Relaxed surfaces of MoSn3Zn4In8Sb16 (P-4m2)

Miller indices refer to the conventional cell with roughly a = 9.0 Å, c = 12.8 Å. A slab's termination, or an adsorbate's site, needn't be the most stable one. Unless it was free, the lattice is the bulk crystal's, which may come from another functional.

A (100) slab (32 In, 4 Mo, 64 Sb, 12 Sn and 16 Zn atoms), relaxed in r2SCAN+rVV10 with the first 64 atoms held:
128
Lattice="15.6248 0 0 -5.1903 14.7376 0 0 0 30.4858" pbc="T T F"
Sb 3.851 2.805 11.79
Sb 11.677 2.795 11.79
Sb 1.269 10.164 11.79
Sb 9.068 10.174 11.79
In 3.874 0 11.904
In -1.279 3.664 11.891
In 6.504 3.715 11.904
Sb 6.392 6.537 11.917
In 1.336 7.358 11.891
In 9.091 7.368 11.904
In 3.938 11.033 11.891
In -3.903 11.084 11.904
Sb -4.016 13.906 11.917
In 6.553 14.727 11.891
Sb -1.334 6.476 12.015
Sb 3.884 13.844 12.015
Zn 7.812 0 14.167
Sb -0.007 2.624 14.167
Sb 7.794 2.649 14.167
Sn 2.609 3.684 14.167
Sn 10.429 3.678 14.167
Sb 2.74 6.504 14.167
Sb 10.525 6.506 14.167
Zn -2.595 7.369 14.167
Zn 5.239 7.353 14.167
Sb -2.613 10.018 14.167
Sb 5.21 9.992 14.167
Sn 0.022 11.047 14.167
Sn 7.826 11.053 14.167
Sb 0.117 13.875 14.167
Sb 7.958 13.873 14.167
Zn -5.168 14.722 14.167
Sb -1.334 6.476 16.319
Sb 3.884 13.844 16.319
In 3.874 0 16.43
In -1.279 3.664 16.443
In 6.504 3.715 16.43
Sb 6.392 6.537 16.417
In 1.336 7.358 16.443
In 9.091 7.368 16.43
In 3.938 11.033 16.443
In -3.903 11.084 16.43
Sb -4.016 13.906 16.417
In 6.553 14.727 16.443
Sb 3.851 2.805 16.544
Sb 11.677 2.795 16.544
Sb 1.269 10.164 16.544
Sb 9.068 10.174 16.544
Mo 0 0 18.681
Sn 7.804 0.006 18.681
Sb 0.134 2.68 18.681
Sb 7.93 2.829 18.681
Zn 2.587 3.7 18.681
Zn 10.421 3.684 18.681
Sb 10.4 6.318 18.681
Sb 2.734 6.352 18.681
Mo 5.217 7.369 18.681
Sn 13.021 7.375 18.681
Sb 5.351 10.049 18.681
Sb -2.477 10.198 18.681
Zn 0.014 11.053 18.681
Zn 7.804 11.069 18.681
Sb -0.007 13.687 18.681
Sb 7.951 13.721 18.681
Sb 11.47 2.942 7.091
Sb 3.574 3.001 7.091
Sb 1.062 10.31 7.091
Sb 8.791 10.37 7.091
Sb -1.494 6.589 7.172
Sb 3.723 13.958 7.172
Sb 6.208 6.667 7.354
Sb -4.2 14.036 7.354
In 11.4 0.318 7.942
In 13.921 3.879 7.942
In 0.993 7.687 7.942
In 3.514 11.248 7.942
In 3.521 0.413 8.025
In 5.997 3.91 8.025
In 8.739 7.782 8.025
In 11.214 11.279 8.025
Zn 2.684 3.631 9.522
Zn 10.56 3.586 9.489
Zn 0.152 10.955 9.489
Zn 7.901 11 9.522
Sn 7.793 0.014 9.641
Sb 0.171 2.696 9.644
Sb 2.731 6.311 9.644
Sn 13.01 7.383 9.641
Sb 5.389 10.065 9.644
Sb 7.948 13.68 9.644
Mo 15.596 0.02 9.676
Sb 7.986 2.84 9.664
Sb 10.409 6.262 9.664
Mo 5.189 7.389 9.676
Sb -2.422 10.208 9.664
Sb 0.001 13.631 9.664
Sb 11.75 2.744 20.786
Sb 3.911 2.763 20.788
Sb 1.342 10.112 20.786
Sb 9.128 10.131 20.788
Sb 6.412 6.523 20.887
Sb -3.996 13.892 20.887
In -1.198 3.651 21.008
In 6.574 3.691 21.02
Sb -1.329 6.472 21.025
In 1.376 7.286 21.008
In 9.137 7.311 21.02
In 4.02 11.019 21.008
In -3.834 11.059 21.02
Sb 3.888 13.841 21.025
In -1.27 14.68 21.02
In 6.593 14.655 21.008
Zn 7.391 0.298 22.647
Zn 15.208 0.295 22.635
Zn 4.8 7.664 22.635
Zn 12.608 7.667 22.647
Sn 2.252 3.937 22.697
Sn 10.06 3.94 22.656
Sn -0.348 11.309 22.656
Sn 7.469 11.306 22.697
Sb -0.142 2.779 23.509
Sb 7.662 2.792 23.492
Sb 2.549 6.58 23.509
Sb 10.346 6.584 23.492
Sb 5.075 10.148 23.509
Sb -2.746 10.161 23.492
Sb 7.766 13.949 23.509
Sb -0.061 13.952 23.492

A (100) slab (32 In, 4 Mo, 64 Sb, 12 Sn and 16 Zn atoms), relaxed in r2SCAN+rVV10 with the first 80 atoms held:
128
Lattice="15.6248 0 0 -5.1903 14.7376 0 0 0 32.7648" pbc="T T F"
Sb 3.851 2.805 11.692
Sb 11.677 2.795 11.692
Sb 1.269 10.164 11.692
Sb 9.068 10.174 11.692
In 3.874 0 11.806
In -1.279 3.664 11.793
In 6.504 3.715 11.806
Sb 6.392 6.537 11.819
In 1.336 7.358 11.793
In 9.091 7.368 11.806
In 3.938 11.033 11.793
In -3.903 11.084 11.806
Sb -4.016 13.906 11.819
In 6.553 14.727 11.793
Sb -1.334 6.476 11.917
Sb 3.884 13.844 11.917
Zn 7.812 0 14.069
Sb -0.007 2.624 14.069
Sb 7.794 2.649 14.069
Sn 2.609 3.684 14.069
Sn 10.429 3.678 14.069
Sb 2.74 6.504 14.069
Sb 10.525 6.506 14.069
Zn -2.595 7.369 14.069
Zn 5.239 7.353 14.069
Sb -2.613 10.018 14.069
Sb 5.21 9.992 14.069
Sn 0.022 11.047 14.069
Sn 7.826 11.053 14.069
Sb 0.117 13.875 14.069
Sb 7.958 13.873 14.069
Zn -5.168 14.722 14.069
Sb -1.334 6.476 16.221
Sb 3.884 13.844 16.221
In 3.874 0 16.332
In -1.279 3.664 16.345
In 6.504 3.715 16.332
Sb 6.392 6.537 16.319
In 1.336 7.358 16.345
In 9.091 7.368 16.332
In 3.938 11.033 16.345
In -3.903 11.084 16.332
Sb -4.016 13.906 16.319
In 6.553 14.727 16.345
Sb 3.851 2.805 16.446
Sb 11.677 2.795 16.446
Sb 1.269 10.164 16.446
Sb 9.068 10.174 16.446
Mo 0 0 18.583
Sn 7.804 0.006 18.583
Sb 0.134 2.68 18.583
Sb 7.93 2.829 18.583
Zn 2.587 3.7 18.583
Zn 10.421 3.684 18.583
Sb 10.4 6.318 18.583
Sb 2.734 6.352 18.583
Mo 5.217 7.369 18.583
Sn 13.021 7.375 18.583
Sb 5.351 10.049 18.583
Sb -2.477 10.198 18.583
Zn 0.014 11.053 18.583
Zn 7.804 11.069 18.583
Sb -0.007 13.687 18.583
Sb 7.951 13.721 18.583
Sb 3.851 2.805 20.721
Sb 11.677 2.795 20.721
Sb 1.269 10.164 20.721
Sb 9.068 10.174 20.721
In 3.874 0 20.835
In -1.279 3.664 20.822
In 6.504 3.715 20.835
Sb 6.392 6.537 20.848
In 1.336 7.358 20.822
In 9.091 7.368 20.835
In 3.938 11.033 20.822
In -3.903 11.084 20.835
Sb -4.016 13.906 20.848
In 6.553 14.727 20.822
Sb -1.334 6.476 20.946
Sb 3.884 13.844 20.946
Sb 3.559 3.011 6.946
Sb 8.777 10.38 6.946
Sb 6.364 6.557 7.374
Sb -4.044 13.926 7.374
In 3.618 0.466 7.994
In 5.979 3.802 7.994
In 8.835 7.835 7.994
In 11.196 11.17 7.994
Sn -2.191 7.083 9.212
Sn 3.026 14.451 9.212
Zn 2.717 3.608 9.394
Zn 7.934 10.977 9.394
Mo -0.001 0 9.533
Mo 5.217 7.369 9.533
Sb 7.903 2.597 9.588
Sb 10.61 6.421 9.588
Sb -2.505 9.966 9.588
Sb 0.202 13.789 9.588
Sb 0.249 2.525 9.693
Sb 2.918 6.296 9.693
Sb 5.466 9.894 9.693
Sb 8.135 13.664 9.693
Zn 10.047 3.949 9.987
Zn -0.36 11.318 9.987
Zn 15.215 0.29 22.645
Zn 4.807 7.659 22.645
Sb 7.798 2.596 23.062
Sb 0.178 2.747 23.095
Sn 10.395 3.703 23.092
Sb 2.685 6.288 23.095
Sb 10.577 6.52 23.062
Sb -2.609 9.964 23.062
Sb 5.396 10.116 23.095
Sn -0.012 11.072 23.092
Sb 7.902 13.657 23.095
Sb 0.169 13.889 23.062
Zn -2.478 7.286 23.274
Zn 2.739 14.655 23.274
Sn 3.01 3.4 23.417
Sn 8.227 10.769 23.417
In 11.287 0.209 24.772
In 13.987 4.022 24.772
In 0.88 7.578 24.772
In 3.579 11.391 24.772
Sb 11.522 2.905 25.554
Sb 1.115 10.273 25.554
Sb -1.565 6.64 25.664
Sb 3.652 14.008 25.664

A (101) slab (32 In, 4 Mo, 64 Sb, 12 Sn and 16 Zn atoms, net moment 4 μB), relaxed in r2SCAN+rVV10 with the first 64 atoms held:
128
Lattice="15.6248 0 0 0 18.0576 0 0 0 26.715" pbc="T T F"
Sb 10.273 0 11.021
Sb 2.613 4.514 10.99
Sb 10.415 4.514 10.965
Sb 10.273 9.029 11.021
Sb 2.613 13.543 10.99
Sb 10.415 13.543 10.965
Sb 6.557 2.137 11.146
Sb 14.356 2.137 11.136
Sb 6.557 6.891 11.146
Sb 14.356 6.891 11.136
Sb 6.557 11.166 11.146
Sb 14.356 11.166 11.136
Sb 6.557 15.92 11.146
Sb 14.356 15.92 11.136
Sb 2.477 0 11.17
Sb 2.477 9.029 11.17
Zn 7.821 0 12.041
Zn 15.611 0 12.025
In 11.687 2.238 12.005
Sn 7.799 4.514 12.025
Sn 15.603 4.514 12.019
In 11.687 6.791 12.005
Zn 7.821 9.029 12.041
Zn 15.611 9.029 12.025
In 11.687 11.267 12.005
Sn 7.799 13.543 12.025
Sn 15.603 13.543 12.019
In 11.687 15.819 12.005
In 3.903 2.251 12.056
In 3.903 6.778 12.056
In 3.903 11.28 12.056
In 3.903 15.806 12.056
Sb 0.007 0 14.659
Sb 7.673 0 14.693
Sb 0.007 9.029 14.659
Sb 7.673 9.029 14.693
Sb 11.741 2.363 14.816
Sb 7.667 4.514 14.845
Sb 15.508 4.514 14.847
Sb 11.741 6.666 14.816
Sb 11.741 11.391 14.816
Sb 7.667 13.543 14.845
Sb 15.508 13.543 14.847
Sb 11.741 15.695 14.816
Sb 4.016 2.265 14.878
Sb 4.016 6.764 14.878
Sb 4.016 11.293 14.878
Sb 4.016 15.793 14.878
Mo 5.19 0 15.71
Sn 13.011 0 15.716
In 9.071 2.238 15.699
In 1.317 2.251 15.709
Zn 5.168 4.514 15.694
Zn 13.003 4.514 15.71
In 1.317 6.778 15.709
In 9.071 6.791 15.699
Mo 5.19 9.029 15.71
Sn 13.011 9.029 15.716
In 1.317 11.28 15.709
In 9.071 11.267 15.699
Zn 5.168 13.543 15.694
Zn 13.003 13.543 15.71
In 1.317 15.806 15.709
In 9.071 15.819 15.699
Sb 12.836 4.514 6.924
Sb 12.836 13.543 6.924
Sb 5.136 0 6.99
Sb 5.138 9.029 6.994
Sb 1.279 2.362 7.65
Sb 1.279 15.696 7.65
Sb 12.844 0 7.741
Sb 5.169 4.513 7.702
Sb 1.278 6.665 7.655
Sb 12.855 9.029 7.731
Sb 1.278 11.392 7.655
Sb 5.169 13.544 7.702
Sb 9.27 2.22 7.801
Sb 9.272 6.812 7.804
Sb 9.272 11.246 7.804
Sb 9.27 15.837 7.801
Sn 2.665 0 8.343
Mo 10.379 0 8.335
In 6.474 2.102 8.288
In 14.125 2.487 8.301
Zn 2.647 4.513 8.296
Zn 10.622 4.516 8.284
In 14.127 6.54 8.302
In 6.476 6.924 8.29
Sn 2.664 9.029 8.347
Mo 10.391 9.029 8.337
In 6.476 11.133 8.29
In 14.127 11.517 8.302
Zn 2.647 13.544 8.296
Zn 10.622 13.542 8.284
In 14.125 15.571 8.301
In 6.474 15.955 8.288
Sb 5.056 0 18.404
Sb 12.777 4.54 18.385
Sb 5.01 4.65 18.351
Sb 5.228 9.029 18.403
Sb 5.01 13.408 18.351
Sb 12.777 13.517 18.385
Sb 12.864 0 18.605
Sb 1.459 2.344 18.575
Sb 9.253 2.349 18.571
Sb 1.502 6.727 18.587
Sb 9.176 6.707 18.564
Sb 12.865 9.029 18.598
Sb 1.502 11.331 18.587
Sb 9.176 11.35 18.564
Sb 1.459 15.714 18.575
Sb 9.253 15.709 18.571
In 6.498 2.368 18.744
In 6.498 15.689 18.744
Zn 2.461 0 18.792
Zn 2.658 9.029 18.78
Zn 10.23 0 18.852
In 14.361 2.34 18.871
In 14.405 6.721 18.862
Zn 10.228 9.029 18.86
In 14.405 11.336 18.862
In 14.361 15.718 18.871
In 6.513 6.759 19.48
In 6.513 11.298 19.48
Sn 2.695 4.515 20.069
Sn 10.413 4.576 20.076
Sn 2.695 13.543 20.069
Sn 10.413 13.482 20.076

A (111) slab (16 In, 2 Mo, 32 Sb, 6 Sn and 8 Zn atoms), relaxed in r2SCAN+rVV10 with the first 28 atoms held:
64
Lattice="12.7686 0 0 -6.3843 14.261 0 0 0 25.9976" pbc="T T F"
Sb 4.783 6.541 10.932
Sb 1.522 13.545 10.946
Sb -1.681 6.431 10.966
Sb -4.873 13.547 10.959
In 0.009 4.281 11.599
In 6.375 4.297 11.568
In -3.21 11.368 11.568
In 3.21 11.376 11.551
Sb 7.986 9.115 12.221
Sb 4.863 2.049 12.33
Sb 11.257 2.038 12.336
Sb 1.681 9.153 12.329
Zn -3.192 7.14 13.011
Zn 3.192 7.091 12.987
Zn 0 14.246 12.999
Zn 6.384 14.246 12.999
Sb 8.065 5.078 13.669
Sb -1.522 12.183 13.667
Sb 4.873 12.194 13.661
Sb 1.601 5.117 13.777
In 3.174 2.864 14.43
In 9.594 2.855 14.446
In -0.009 9.935 14.43
In 6.394 9.951 14.398
Sb 1.511 0.684 15.039
Sb 4.703 7.8 15.031
Sb 7.906 0.686 15.051
Sb -1.601 7.69 15.066
Sb 10.635 0.701 7.706
Sb 1.092 7.923 7.705
Sb 5.238 1.376 8.037
Sb 8.405 8.732 8.212
Zn -0.296 2.302 8.303
Zn 2.944 9.522 8.332
Sb 7.483 3.392 9.117
Sb -1.919 10.664 9.114
In -0.546 13.144 9.142
In 5.864 13.134 9.077
In 2.704 6.181 9.169
Sb 1.617 3.568 9.355
Sb 4.958 10.52 9.477
In 8.502 6.191 9.751
Mo 6.619 8.429 10.007
Sn 3.296 1.401 10.117
Sn 9.405 1.553 10.188
Sn -0.149 8.687 10.197
Sn 6.29 5.572 15.837
Mo -0.023 5.685 15.842
Sn -3.312 12.703 15.805
Sn 3.287 12.843 15.924
Sb -1.346 3.473 16.541
Sb 1.662 10.606 16.63
In -3.734 8.446 16.703
In 5.813 1.286 16.801
In 2.592 7.891 16.841
Sb 7.609 10.83 16.845
Sb 4.441 3.698 16.872
In 12.318 0.792 17.027
Zn 9.602 4.942 17.511
Zn -0.201 11.979 17.638
Sb 1.169 5.927 18.109
Sb 7.685 6.441 18.169
Sb -2.034 13.583 18.216
Sb 4.472 13.23 18.39
